Relaxed structures: Pm-3m LuPd(100) on Fm-3m TiN(100)

4 cells of LuPd(100) on 5 of TiN(100), with [001] along [01-3]; the film is strained by −1.5% and −1.5% in the plane and +1.8% along its normal. The learned potential PET-MAD placed the film on the substrate, for up to three pairs of terminations. DFT then relaxed up to 6 Å on each side of the interface, with the rest of the substrate held and the rest of the film rigid, and the same atoms of each slab alone.

The interface (16 Lu, 30 N, 16 Pd and 30 Ti atoms), relaxed in r2SCAN+rVV10:
92
Lattice="2.9929 5.9858 0 -5.9858 2.9929 0 0 0 38.4" pbc="T T F"
N -5.984 2.993 6.678
N -2.991 2.993 6.678
N 0.001 2.993 6.678
N -2.991 5.985 6.678
N 0.001 5.985 6.678
Ti -1.496 1.494 6.861
Ti -4.489 4.487 6.861
Ti -1.496 4.487 6.861
Ti 1.497 4.487 6.861
Ti -1.496 7.48 6.861
N -1.497 1.495 8.841
N -4.49 4.488 8.841
N -1.497 4.488 8.841
N 1.496 4.488 8.841
N -1.497 7.481 8.841
Ti -2.995 2.991 8.861
Ti -0.002 2.991 8.861
Ti -2.995 5.984 8.861
Ti -0.002 5.984 8.861
Ti 2.991 5.984 8.861
Ti -1.499 1.496 10.941
Ti -4.492 4.489 10.941
Ti -1.499 4.489 10.941
Ti 1.494 4.489 10.941
Ti -1.499 7.482 10.941
N -2.993 2.992 10.971
N 0 2.992 10.971
N -2.993 5.984 10.971
N 0 5.985 10.971
N 2.992 5.984 10.971
N -1.498 1.496 13.045
Ti -0.001 0.005 13.084
Ti -2.996 2.986 13.084
Ti -0.008 2.993 13.084
N -4.49 4.489 13.054
N -1.499 4.49 13.054
N 1.495 4.487 13.054
Ti -2.996 5.985 13.096
Ti 0.005 5.983 13.084
N -1.5 7.481 13.054
Ti -1.502 1.494 15.155
N -5.981 2.992 15.166
N -3.001 2.995 15.169
N -0.002 2.999 15.169
Ti -4.489 4.502 15.186
Ti -1.509 4.494 15.186
Ti 1.507 4.487 15.185
N -2.996 5.986 15.211
N -0.004 5.98 15.166
Ti -1.503 7.472 15.187
Ti -5.969 3.017 17.162
Ti -3.006 2.98 17.16
Ti -0.024 3.006 17.163
Ti -2.998 5.984 17.241
Ti 0.011 5.967 17.16
N -1.502 1.493 17.384
N -4.524 4.512 17.39
N -1.52 4.456 17.388
N 1.513 4.523 17.378
N -1.466 7.465 17.375
Lu -1.645 4.014 19.706
Lu -4.985 4.653 19.701
Lu 1.646 5.016 19.661
Lu -1.027 7.337 19.66
Pd -2.983 5.983 21.236
Pd -1.404 1.506 21.502
Pd -4.227 3.018 21.756
Pd 0.149 4.315 21.765
Lu 2.413 5.187 23.144
Lu -0.601 6.668 23.146
Lu 0.923 2.168 23.247
Lu -2.065 3.703 23.251
Pd -1.328 1.44 24.891
Pd -4.321 2.937 24.891
Pd 0.169 4.433 24.891
Pd -2.824 5.929 24.891
Lu 0.917 2.188 26.619
Lu -2.076 3.685 26.619
Lu 2.413 5.181 26.619
Lu -0.58 6.678 26.619
Pd -1.331 1.439 28.319
Pd -4.323 2.935 28.319
Pd 0.166 4.432 28.319
Pd -2.827 5.928 28.319
Lu 0.912 2.184 30.122
Lu -2.08 3.68 30.122
Lu 2.409 5.177 30.122
Lu -0.584 6.673 30.122
Pd -1.335 1.438 31.61
Pd -4.328 2.934 31.61
Pd 0.161 4.431 31.61
Pd -2.831 5.927 31.61

The strained slab of Pm-3m LuPd(100) alone (16 Lu and 16 Pd atoms), relaxed in r2SCAN+rVV10:
32
Lattice="2.9929 5.9858 0 -5.9858 2.9929 0 0 0 25.6" pbc="T T F"
Lu 0.91 2.19 6.974
Lu -2.083 3.686 6.974
Lu 2.406 5.183 6.974
Lu -0.586 6.679 6.974
Pd -1.335 1.442 8.48
Pd -4.327 2.938 8.48
Pd 0.162 4.435 8.48
Pd -2.831 5.931 8.48
Lu 0.91 2.19 10.321
Lu -2.083 3.687 10.321
Lu 2.406 5.183 10.321
Lu -0.586 6.679 10.321
Pd -1.335 1.442 11.992
Pd -4.328 2.938 11.992
Pd 0.162 4.435 11.992
Pd -2.831 5.931 11.992
Lu 0.91 2.19 13.721
Lu -2.083 3.686 13.721
Lu 2.406 5.183 13.721
Lu -0.587 6.679 13.721
Pd -1.337 1.441 15.42
Pd -4.33 2.937 15.42
Pd 0.159 4.434 15.42
Pd -2.834 5.93 15.42
Lu 0.906 2.186 17.224
Lu -2.087 3.682 17.224
Lu 2.402 5.178 17.224
Lu -0.591 6.675 17.224
Pd -1.342 1.439 18.711
Pd -4.335 2.936 18.711
Pd 0.155 4.432 18.711
Pd -2.838 5.929 18.711

The interface (16 Lu, 30 N, 16 Pd and 30 Ti atoms), relaxed in r2SCAN+rVV10:
92
Lattice="2.9929 5.9858 0 -5.9858 2.9929 0 0 0 38.4" pbc="T T F"
N -5.984 2.993 6.906
N -2.991 2.993 6.906
N 0.001 2.993 6.906
N -2.991 5.985 6.906
N 0.001 5.985 6.906
Ti -1.496 1.494 7.089
Ti -4.489 4.487 7.089
Ti -1.496 4.487 7.089
Ti 1.497 4.487 7.089
Ti -1.496 7.48 7.089
N -1.497 1.495 9.069
Ti -2.995 2.991 9.09
Ti -0.002 2.991 9.09
N -4.49 4.488 9.069
N -1.497 4.488 9.069
N 1.496 4.488 9.069
Ti -2.995 5.984 9.09
Ti -0.002 5.984 9.09
Ti 2.991 5.984 9.09
N -1.497 7.481 9.069
Ti -1.499 1.496 11.17
N -2.993 2.992 11.199
N 0 2.992 11.199
Ti -4.492 4.489 11.17
Ti -1.499 4.489 11.17
Ti 1.494 4.489 11.17
N -2.993 5.984 11.199
N 0 5.985 11.199
N 2.992 5.984 11.199
Ti -1.499 7.482 11.17
N -1.497 1.496 13.28
Ti -2.985 2.991 13.311
Ti 0 3.001 13.312
N -4.49 4.488 13.28
N -1.498 4.489 13.277
N 1.495 4.49 13.28
Ti -2.995 5.976 13.311
Ti -0.01 5.986 13.311
Ti 2.991 5.985 13.318
N -1.498 7.481 13.28
Ti -1.488 1.483 15.386
N -2.988 2.994 15.424
N -0.002 2.999 15.424
Ti -4.503 4.48 15.386
Ti -1.498 4.489 15.404
Ti 1.508 4.498 15.386
N -2.993 5.979 15.424
N -0.007 5.984 15.424
N 2.992 5.985 15.433
Ti -1.507 7.494 15.386
Ti -0.001 0 17.445
N -1.501 1.498 17.519
Ti -2.925 2.958 17.451
Ti 0.034 3.061 17.451
N -4.488 4.492 17.519
N 1.494 4.486 17.519
Ti -3.029 5.917 17.451
Ti -0.07 6.02 17.451
N -1.494 7.48 17.519
N -1.497 4.489 17.564
Pd -0.843 1.826 19.669
Pd -4.159 3.837 19.669
Pd 1.168 5.141 19.669
Pd -2.147 7.153 19.669
Lu -1.495 4.489 20.415
Lu -2.991 1.496 21.191
Lu -4.488 5.986 21.191
Lu -5.984 2.993 21.559
Pd -0.816 2.42 22.805
Pd -3.563 3.811 22.805
Pd 0.575 5.168 22.804
Pd -2.173 6.559 22.805
Lu -2.99 1.496 24.585
Lu -5.983 2.993 24.585
Lu -1.494 4.489 24.585
Lu -4.487 5.986 24.585
Pd -0.746 2.245 26.314
Pd -3.739 3.741 26.314
Pd 0.751 5.238 26.314
Pd -2.242 6.734 26.314
Lu -2.99 1.498 28.013
Lu -5.983 2.995 28.013
Lu -1.494 4.491 28.013
Lu -4.487 5.987 28.013
Pd -0.746 2.244 29.812
Pd -3.739 3.74 29.812
Pd 0.75 5.237 29.812
Pd -2.242 6.733 29.812
Lu -2.988 1.499 31.405
Lu -5.981 2.995 31.405
Lu -1.491 4.491 31.405
Lu -4.484 5.988 31.405

The strained slab of Pm-3m LuPd(100) alone (16 Lu and 16 Pd atoms), relaxed in r2SCAN+rVV10:
32
Lattice="2.9929 5.9858 0 -5.9858 2.9929 0 0 0 25.6" pbc="T T F"
Pd -0.734 2.227 7.008
Pd -3.749 3.735 7.008
Pd 0.776 5.247 7.007
Pd -2.239 6.755 7.007
Lu -2.983 1.497 8.431
Lu -5.976 2.994 8.447
Lu -1.486 4.491 8.401
Lu -4.479 5.987 8.427
Pd -0.741 2.257 10.182
Pd -3.72 3.747 10.182
Pd 0.748 5.234 10.184
Pd -2.232 6.724 10.184
Lu -2.982 1.497 11.884
Lu -5.975 2.994 11.884
Lu -1.486 4.49 11.884
Lu -4.479 5.987 11.884
Pd -0.738 2.246 13.613
Pd -3.73 3.742 13.613
Pd 0.759 5.239 13.613
Pd -2.234 6.735 13.613
Lu -2.982 1.499 15.311
Lu -5.975 2.995 15.311
Lu -1.486 4.492 15.311
Lu -4.479 5.988 15.311
Pd -0.738 2.245 17.11
Pd -3.731 3.741 17.11
Pd 0.759 5.238 17.11
Pd -2.234 6.734 17.11
Lu -2.98 1.499 18.703
Lu -5.973 2.996 18.703
Lu -1.483 4.492 18.703
Lu -4.476 5.989 18.703
